Relaxed structures from a DFT study of atomic N adsorbed on Al/Ni-terminated NiAl(110)

They can include metastable forms and reference structures, such as a clean host or a free molecule. Learned potentials proposed many of the starting structures, and made any amorphous part.

A slab (Al32NNi32), relaxed in rev-vdW-DF2 with the first 32 atoms held:
65
Lattice="9.9787 0 0 -3.3262 9.408 0 0 0 20" pbc="T T F"
Ni 0 0 6
Al 2.495 0 6
Ni 4.989 0 6
Al 7.484 0 6
Al -0.832 2.352 6
Ni 1.663 2.352 6
Al 4.158 2.352 6
Ni 6.652 2.352 6
Ni -1.663 4.704 6
Al 0.832 4.704 6
Ni 3.326 4.704 6
Al 5.821 4.704 6
Al -2.495 7.056 6
Ni 0 7.056 6
Al 2.495 7.056 6
Ni 4.989 7.056 6
Al 0.832 1.176 8.037
Ni 3.326 1.176 8.037
Al 5.821 1.176 8.037
Ni 8.316 1.176 8.037
Ni 0 3.528 8.037
Al 2.495 3.528 8.037
Ni 4.989 3.528 8.037
Al 7.484 3.528 8.037
Al -0.832 5.88 8.037
Ni 1.663 5.88 8.037
Al 4.158 5.88 8.037
Ni 6.653 5.88 8.037
Ni -1.663 8.232 8.037
Al 0.832 8.232 8.037
Ni 3.326 8.232 8.037
Al 5.821 8.232 8.037
Ni 1.694 2.341 10.024
Al 4.176 2.339 10.037
Al -0.808 2.385 10.019
Al 0.832 4.704 10.036
Ni 3.346 4.679 10.024
Ni 8.296 4.729 10.024
Al 2.471 7.023 10.019
Ni -0.03 7.067 10.024
Al 7.466 7.069 10.037
Al 2.495 0 10.072
Ni 5.006 0.002 10.058
Ni 6.656 2.336 10.058
Al 5.821 4.704 10.072
Ni 4.986 7.072 10.058
Ni 6.636 9.406 10.058
Al 7.484 0 10.172
Ni 3.413 1.175 11.993
Ni 5.019 3.447 11.993
Ni 0.036 3.579 11.978
Ni 1.627 5.829 11.978
Ni 6.622 5.961 11.993
Ni -1.75 8.233 11.993
Ni 8.549 1.506 12.077
Ni 3.093 7.902 12.077
Al 5.902 1.119 12.2
Al 0.95 1.216 12.178
Al 2.518 3.512 12.183
Al 7.482 3.653 12.178
Al 4.159 5.755 12.178
Al -0.854 5.896 12.183
Al 0.713 8.192 12.178
Al 5.741 8.289 12.2
N 7.484 0 12.45

A slab (Al32NNi32), relaxed in rev-vdW-DF2 with the first 32 atoms held:
65
Lattice="9.9787 0 0 -3.3262 9.408 0 0 0 20" pbc="T T F"
Ni 0 0 6
Al 2.495 0 6
Ni 4.989 0 6
Al 7.484 0 6
Al -0.832 2.352 6
Ni 1.663 2.352 6
Al 4.158 2.352 6
Ni 6.652 2.352 6
Ni -1.663 4.704 6
Al 0.832 4.704 6
Ni 3.326 4.704 6
Al 5.821 4.704 6
Al -2.495 7.056 6
Ni 0 7.056 6
Al 2.495 7.056 6
Ni 4.989 7.056 6
Al 0.832 1.176 8.037
Ni 3.326 1.176 8.037
Al 5.821 1.176 8.037
Ni 8.316 1.176 8.037
Ni 0 3.528 8.037
Al 2.495 3.528 8.037
Ni 4.989 3.528 8.037
Al 7.484 3.528 8.037
Al -0.832 5.88 8.037
Ni 1.663 5.88 8.037
Al 4.158 5.88 8.037
Ni 6.653 5.88 8.037
Ni -1.663 8.232 8.037
Al 0.832 8.232 8.037
Ni 3.326 8.232 8.037
Al 5.821 8.232 8.037
Ni 4.989 0 10.034
Al 7.484 0.035 10.032
Ni 9.978 -0.001 10.025
Ni 1.632 2.308 10.033
Al 9.113 2.34 10.032
Ni -1.664 4.704 10.034
Al -2.461 7.067 10.032
Ni 5.02 7.099 10.034
Al -0.832 9.372 10.032
Al 4.124 2.33 10.07
Ni 6.606 2.384 10.054
Al 0.823 4.665 10.07
Ni 3.326 4.704 10.115
Al 5.829 4.743 10.071
Ni 0.046 7.023 10.054
Al 2.529 7.077 10.071
Ni 3.275 1.048 11.97
Ni 8.277 1.202 11.98
Ni -0.103 3.438 11.97
Ni 4.938 3.562 11.973
Ni 1.713 5.843 11.973
Ni 6.756 5.967 11.97
Ni -1.625 8.204 11.98
Ni 3.375 8.36 11.97
Al 0.775 1.097 12.208
Al 5.774 1.223 12.163
Al 2.289 3.235 12.248
Al 7.425 3.556 12.163
Al -0.772 5.852 12.163
Al 0.878 8.186 12.163
Al 5.878 8.312 12.209
Al 4.365 6.175 12.253
N 3.327 4.704 12.385
